Relaxed surfaces of FeMg2Ti3N6 (C2/m)

Miller indices refer to the conventional cell with roughly a = 15.5 Å, b = 3.0 Å, c = 5.2 Å, beta = 109.2°. A slab's termination, or an adsorbate's site, needn't be the most stable one. Unless it was free, the lattice is the bulk crystal's, which may come from another functional.

A (30-1) slab (6 Fe, 12 Mg, 36 N and 18 Ti atoms), relaxed in r2SCAN:
72
Lattice="3.0046 0 0 0 18.1167 0 0 0 25.4537" pbc="T T F"
N 1.502 1.691 7.328
Mg 0 12.125 7.344
Mg 0 0.07 7.363
N 1.502 4.536 7.45
N 1.502 7.626 7.371
N 1.502 10.489 7.447
N 1.502 13.709 7.376
Ti 0 3.034 7.513
Fe 0 6.077 7.528
Ti 0 9.004 7.535
N 1.502 16.549 7.482
Ti 0 15.075 7.571
Mg 1.502 1.539 9.535
N 0 3.116 9.469
Ti 1.502 4.596 9.525
N 0 9.139 9.454
Ti 1.502 10.668 9.467
N 0 15.187 9.491
Ti 1.502 16.703 9.514
N 0 6.001 9.589
Mg 1.502 7.573 9.579
N 0 12.036 9.553
Fe 1.502 13.548 9.562
N 0 18.082 9.584
N 1.502 4.6 11.63
Mg 0 9.085 11.639
N 1.502 10.653 11.606
N 1.502 16.712 11.609
Ti 0 0.027 11.691
N 1.502 1.478 11.706
Fe 0 3.047 11.672
Ti 0 6.02 11.707
N 1.502 7.497 11.723
Ti 0 12.072 11.676
N 1.502 13.534 11.698
Mg 0 15.128 11.654
N 0 6.118 13.731
Ti 1.502 7.595 13.747
N 0 12.137 13.747
N 0 0.08 13.755
Ti 1.502 1.542 13.777
N 0 2.961 13.847
Mg 1.502 4.529 13.814
N 0 9.015 13.824
Fe 1.502 10.568 13.781
Ti 1.502 13.587 13.762
N 0 15.019 13.844
Mg 1.502 16.603 13.799
Fe 0 0.066 15.891
N 1.502 1.578 15.9
Mg 0 6.041 15.874
N 1.502 7.613 15.864
Ti 0 9.018 15.929
Mg 0 12.075 15.918
N 1.502 13.649 15.87
Ti 0 15.028 15.939
Ti 0 2.946 15.986
N 1.502 4.475 15.999
N 1.502 10.498 15.985
N 1.502 16.544 15.962
Ti 1.502 4.61 17.918
Fe 1.502 7.537 17.926
Ti 1.502 10.58 17.94
Ti 1.502 16.656 17.882
N 0 3.125 18.006
N 0 9.078 18.004
N 0 15.182 17.971
Mg 1.502 1.489 18.109
N 0 5.988 18.082
N 0 11.923 18.126
Mg 1.502 13.544 18.09
N 0 18.022 18.077

A (30-1) slab with H added as an adsorbate (12 Fe, 1 H, 24 Mg, 72 N and 36 Ti atoms, net moment 0.1 μB), relaxed in r2SCAN with the first 72 atoms held:
145
Lattice="6.0092 0 0 0 18.1167 0 0 0 25.4537" pbc="T T F"
Mg 0 0.07 6.113
Mg 3.005 0.07 6.113
N 1.502 1.691 6.078
N 4.507 1.691 6.078
N 1.502 7.626 6.121
N 4.507 7.626 6.121
Mg 0 12.125 6.094
Mg 3.005 12.125 6.094
N 1.502 13.709 6.126
N 4.507 13.709 6.126
N 1.502 4.536 6.2
N 4.507 4.536 6.2
N 1.502 10.489 6.197
N 4.507 10.489 6.197
N 1.502 16.549 6.232
N 4.507 16.549 6.232
Ti 0 3.034 6.263
Ti 3.005 3.034 6.263
Fe 0 6.077 6.278
Fe 3.005 6.077 6.278
Ti 0 9.004 6.285
Ti 3.005 9.004 6.285
Ti 0 15.075 6.321
Ti 3.005 15.075 6.321
N 0 3.116 8.219
N 3.005 3.116 8.219
N 0 9.139 8.204
N 3.005 9.139 8.204
Ti 1.502 10.668 8.217
Ti 4.507 10.668 8.217
N 0 15.187 8.241
N 3.005 15.187 8.241
Mg 1.502 1.539 8.285
Mg 4.507 1.539 8.285
Ti 1.502 4.596 8.275
Ti 4.507 4.596 8.275
N 0 6.001 8.339
N 3.005 6.001 8.339
Mg 1.502 7.573 8.329
Mg 4.507 7.573 8.329
N 0 12.036 8.303
N 3.005 12.036 8.303
Fe 1.502 13.548 8.312
Fe 4.507 13.548 8.312
Ti 1.502 16.703 8.264
Ti 4.507 16.703 8.264
N 0 18.082 8.334
N 3.005 18.082 8.334
Ti 0 0.027 10.441
Ti 3.005 0.027 10.441
Fe 0 3.047 10.422
Fe 3.005 3.047 10.422
N 1.502 4.6 10.38
N 4.507 4.6 10.38
Mg 0 9.085 10.389
Mg 3.005 9.085 10.389
N 1.502 10.653 10.356
N 4.507 10.653 10.356
Ti 0 12.072 10.426
Ti 3.005 12.072 10.426
N 1.502 13.534 10.448
N 4.507 13.534 10.448
Mg 0 15.128 10.404
Mg 3.005 15.128 10.404
N 1.502 16.712 10.359
N 4.507 16.712 10.359
N 1.502 1.478 10.456
N 4.507 1.478 10.456
Ti 0 6.02 10.457
Ti 3.005 6.02 10.457
N 1.502 7.497 10.473
N 4.507 7.497 10.473
N 0 0.08 12.504
N 3.005 0.081 12.506
Ti 1.492 1.527 12.517
Ti 4.518 1.527 12.517
N 0 6.114 12.484
N 3.005 6.12 12.49
Ti 1.508 7.6 12.506
Ti 4.502 7.6 12.506
Fe 1.521 10.576 12.518
Fe 4.488 10.576 12.518
N 0 12.128 12.496
N 3.005 12.14 12.504
Ti 1.505 13.586 12.509
Ti 4.504 13.586 12.509
N 0 2.963 12.614
N 3.005 2.979 12.618
Mg 1.495 4.54 12.561
Mg 4.515 4.54 12.561
N 0 9.013 12.582
N 3.005 9.024 12.571
N 0 15.019 12.593
N 3.005 15.018 12.593
Mg 1.503 16.598 12.551
Mg 4.506 16.598 12.551
Fe 0 0.077 14.639
Fe 3.005 0.065 14.643
Ti 3.005 2.904 14.641
Mg 3.005 6.034 14.632
Mg 0 6.071 14.648
N 1.495 7.602 14.605
N 4.514 7.602 14.605
N 1.501 13.649 14.617
N 4.508 13.649 14.617
N 1.508 1.577 14.656
N 4.501 1.577 14.656
Ti 0 2.926 14.717
Ti 3.005 8.971 14.738
Ti 0 9.051 14.671
N 1.499 10.495 14.741
N 4.51 10.495 14.741
Mg 0 12.076 14.668
Mg 3.005 12.066 14.668
Ti 0 15.023 14.681
Ti 3.005 15.025 14.687
N 1.502 16.539 14.711
N 4.507 16.539 14.711
N 1.49 4.484 14.774
N 4.519 4.484 14.774
Ti 1.499 16.647 16.628
Ti 4.51 16.647 16.628
Ti 1.559 4.511 16.66
Ti 4.45 4.511 16.66
Fe 1.587 7.6 16.656
Fe 4.422 7.6 16.656
N 0 9.076 16.738
Ti 1.505 10.594 16.697
Ti 4.504 10.594 16.697
N 0 15.183 16.722
N 3.005 15.184 16.72
N 0 3.114 16.766
N 3.005 3.123 16.804
N 3.005 5.967 16.845
N 3.005 9.124 16.816
Mg 1.503 13.548 16.839
Mg 4.507 13.548 16.839
N 0 18.017 16.837
N 3.005 18.021 16.826
Mg 1.499 1.461 16.862
Mg 4.51 1.461 16.862
N 0 11.933 16.885
N 3.005 11.943 16.868
N 0 5.986 17.017
H 0 6.178 18.022

A (30-1) slab with OH added as an adsorbate (12 Fe, 1 H, 24 Mg, 72 N, 1 O and 36 Ti atoms, net moment 0.2 μB), relaxed in r2SCAN with the first 72 atoms held:
146
Lattice="6.0092 0 0 0 18.1167 0 0 0 25.4537" pbc="T T F"
Mg 0 0.07 6.113
Mg 3.005 0.07 6.113
N 1.502 1.691 6.078
N 4.507 1.691 6.078
N 1.502 7.626 6.121
N 4.507 7.626 6.121
Mg 0 12.125 6.094
Mg 3.005 12.125 6.094
N 1.502 13.709 6.126
N 4.507 13.709 6.126
N 1.502 4.536 6.2
N 4.507 4.536 6.2
N 1.502 10.489 6.197
N 4.507 10.489 6.197
N 1.502 16.549 6.232
N 4.507 16.549 6.232
Ti 0 3.034 6.263
Ti 3.005 3.034 6.263
Fe 0 6.077 6.278
Fe 3.005 6.077 6.278
Ti 0 9.004 6.285
Ti 3.005 9.004 6.285
Ti 0 15.075 6.321
Ti 3.005 15.075 6.321
N 0 3.116 8.219
N 3.005 3.116 8.219
N 0 9.139 8.204
N 3.005 9.139 8.204
Ti 1.502 10.668 8.217
Ti 4.507 10.668 8.217
N 0 15.187 8.241
N 3.005 15.187 8.241
Mg 1.502 1.539 8.285
Mg 4.507 1.539 8.285
Ti 1.502 4.596 8.275
Ti 4.507 4.596 8.275
N 0 6.001 8.339
N 3.005 6.001 8.339
Mg 1.502 7.573 8.329
Mg 4.507 7.573 8.329
N 0 12.036 8.303
N 3.005 12.036 8.303
Fe 1.502 13.548 8.312
Fe 4.507 13.548 8.312
Ti 1.502 16.703 8.264
Ti 4.507 16.703 8.264
N 0 18.082 8.334
N 3.005 18.082 8.334
Ti 0 0.027 10.441
Ti 3.005 0.027 10.441
Fe 0 3.047 10.422
Fe 3.005 3.047 10.422
N 1.502 4.6 10.38
N 4.507 4.6 10.38
Mg 0 9.085 10.389
Mg 3.005 9.085 10.389
N 1.502 10.653 10.356
N 4.507 10.653 10.356
Ti 0 12.072 10.426
Ti 3.005 12.072 10.426
N 1.502 13.534 10.448
N 4.507 13.534 10.448
Mg 0 15.128 10.404
Mg 3.005 15.128 10.404
N 1.502 16.712 10.359
N 4.507 16.712 10.359
N 1.502 1.478 10.456
N 4.507 1.478 10.456
Ti 0 6.02 10.457
Ti 3.005 6.02 10.457
N 1.502 7.497 10.473
N 4.507 7.497 10.473
N 0.003 0.091 12.509
N 3.004 0.09 12.51
Ti 1.501 1.554 12.502
N 0.002 6.119 12.481
N 3.002 6.119 12.481
Ti 1.502 7.585 12.497
Ti 4.506 7.602 12.504
Fe 4.507 10.608 12.498
N 0.011 12.13 12.495
N 2.995 12.13 12.495
Ti 1.503 13.572 12.509
Mg 1.504 16.589 12.533
Ti 4.506 1.53 12.556
N 3.006 2.961 12.604
N 6.007 2.961 12.605
Mg 1.502 4.53 12.568
Mg 4.506 4.526 12.565
N 0 9.017 12.572
N 3.003 9.017 12.572
Fe 1.502 10.542 12.561
Ti 4.507 13.658 12.591
N 3.014 15.017 12.582
N 6.002 15.017 12.584
Mg 4.51 16.616 12.569
N 4.504 1.58 14.628
Mg 3.004 6.041 14.625
Mg 6.007 6.042 14.625
N 1.501 7.614 14.617
N 4.505 7.612 14.61
N 4.508 13.645 14.598
N 1.503 13.66 14.637
N 1.501 1.584 14.661
Ti 2.998 2.94 14.735
Ti 6.008 2.941 14.735
N 1.502 4.476 14.747
Ti 3.007 9.027 14.677
Ti 6.004 9.027 14.677
N 1.502 10.5 14.734
N 4.507 10.496 14.738
Mg 3.006 12.095 14.667
Mg 6.007 12.094 14.667
Ti 0.053 15.085 14.731
Ti 2.95 15.093 14.731
N 1.511 16.511 14.678
N 4.522 16.558 14.728
Fe 0.133 18.106 14.711
Fe 2.892 18.111 14.71
N 4.506 4.473 14.75
Ti 4.567 16.649 16.631
N 6.003 3.124 16.749
Ti 1.503 4.61 16.666
Ti 4.508 4.605 16.665
Fe 1.497 7.524 16.679
Fe 4.502 7.545 16.668
N 2.998 9.071 16.748
N 6.008 9.071 16.748
Ti 1.505 10.568 16.687
Ti 4.509 10.598 16.694
N 3.012 15.169 16.725
N 5.967 15.164 16.729
Mg 4.498 1.48 16.833
N 3.001 3.122 16.75
N 3 5.986 16.83
N 6.009 5.986 16.83
Mg 4.495 13.551 16.824
N 2.996 18.019 16.801
N 6.001 18.029 16.788
Mg 1.491 1.491 16.88
N 3.003 11.916 16.875
N 6.004 11.915 16.876
Mg 1.492 13.531 16.861
Ti 1.583 16.614 17.067
O 1.516 16.511 18.918
H 0.705 16.354 19.404

A (30-1) slab (12 Fe, 24 Mg, 72 N and 36 Ti atoms), relaxed in r2SCAN with the first 72 atoms held:
144
Lattice="6.0092 0 0 0 18.1167 0 0 0 25.4537" pbc="T T F"
Mg 0 0.07 6.113
Mg 3.005 0.07 6.113
N 1.502 1.691 6.078
N 4.507 1.691 6.078
N 1.502 7.626 6.121
N 4.507 7.626 6.121
Mg 0 12.125 6.094
Mg 3.005 12.125 6.094
N 1.502 13.709 6.126
N 4.507 13.709 6.126
N 1.502 4.536 6.2
N 4.507 4.536 6.2
N 1.502 10.489 6.197
N 4.507 10.489 6.197
N 1.502 16.549 6.232
N 4.507 16.549 6.232
Ti 0 3.034 6.263
Ti 3.005 3.034 6.263
Fe 0 6.077 6.278
Fe 3.005 6.077 6.278
Ti 0 9.004 6.285
Ti 3.005 9.004 6.285
Ti 0 15.075 6.321
Ti 3.005 15.075 6.321
N 0 3.116 8.219
N 3.005 3.116 8.219
N 0 9.139 8.204
N 3.005 9.139 8.204
Ti 1.502 10.668 8.217
Ti 4.507 10.668 8.217
N 0 15.187 8.241
N 3.005 15.187 8.241
Mg 1.502 1.539 8.285
Mg 4.507 1.539 8.285
Ti 1.502 4.596 8.275
Ti 4.507 4.596 8.275
N 0 6.001 8.339
N 3.005 6.001 8.339
Mg 1.502 7.573 8.329
Mg 4.507 7.573 8.329
N 0 12.036 8.303
N 3.005 12.036 8.303
Fe 1.502 13.548 8.312
Fe 4.507 13.548 8.312
Ti 1.502 16.703 8.264
Ti 4.507 16.703 8.264
N 0 18.082 8.334
N 3.005 18.082 8.334
Ti 0 0.027 10.441
Ti 3.005 0.027 10.441
Fe 0 3.047 10.422
Fe 3.005 3.047 10.422
N 1.502 4.6 10.38
N 4.507 4.6 10.38
Mg 0 9.085 10.389
Mg 3.005 9.085 10.389
N 1.502 10.653 10.356
N 4.507 10.653 10.356
Ti 0 12.072 10.426
Ti 3.005 12.072 10.426
N 1.502 13.534 10.448
N 4.507 13.534 10.448
Mg 0 15.128 10.404
Mg 3.005 15.128 10.404
N 1.502 16.712 10.359
N 4.507 16.712 10.359
N 1.502 1.478 10.456
N 4.507 1.478 10.456
Ti 0 6.02 10.457
Ti 3.005 6.02 10.457
N 1.502 7.497 10.473
N 4.507 7.497 10.473
N 0.001 0.08 12.505
N 3.005 0.08 12.505
Ti 1.503 1.54 12.532
Ti 4.508 1.547 12.528
N 0.002 6.119 12.482
N 3.003 6.119 12.483
Ti 1.502 7.586 12.497
Ti 4.507 7.597 12.502
Fe 1.507 10.555 12.548
Fe 4.506 10.58 12.52
N 0.001 12.134 12.499
N 3.005 12.135 12.499
Ti 1.502 13.584 12.509
Ti 4.507 13.599 12.515
N 0 2.961 12.6
N 3.005 2.961 12.6
Mg 1.502 4.526 12.566
Mg 4.507 4.529 12.566
N 0.001 9.017 12.573
N 3.004 9.017 12.572
N 3.007 15.017 12.594
N 6.008 15.017 12.594
Mg 1.502 16.601 12.55
Mg 4.507 16.605 12.55
Fe 0 0.065 14.64
Fe 3.006 0.064 14.639
Mg 0 6.041 14.627
Mg 3.004 6.041 14.626
N 1.502 7.613 14.618
N 4.507 7.612 14.613
N 1.503 13.65 14.622
N 4.508 13.651 14.619
N 1.502 1.578 14.651
N 4.507 1.578 14.651
Ti 0 2.948 14.739
Ti 3.005 2.947 14.74
Ti 3.006 9.02 14.679
Ti 6.007 9.02 14.679
N 1.505 10.499 14.736
N 4.51 10.499 14.737
Mg 0.002 12.075 14.669
Mg 3.007 12.076 14.67
Ti 0 15.026 14.695
Ti 3.002 15.027 14.695
N 1.503 16.545 14.713
N 4.508 16.546 14.713
N 1.502 4.474 14.75
N 4.507 4.475 14.75
Ti 1.501 16.66 16.635
Ti 4.505 16.66 16.632
Ti 1.503 4.611 16.67
Ti 4.507 4.613 16.67
Fe 1.497 7.531 16.678
Fe 4.501 7.545 16.672
Ti 1.511 10.57 16.69
Ti 4.516 10.588 16.693
N 0.001 15.182 16.721
N 3.006 15.182 16.721
N 3.005 3.124 16.758
N 6.009 3.125 16.757
N 0.001 5.986 16.833
N 3.004 5.987 16.833
N 3 9.079 16.754
N 6.007 9.079 16.754
Mg 1.504 13.54 16.842
Mg 4.508 13.544 16.842
N 0.001 18.021 16.832
N 3.005 18.021 16.833
Mg 1.503 1.49 16.86
Mg 4.508 1.491 16.861
N 3.005 11.924 16.877
N 6.007 11.925 16.877
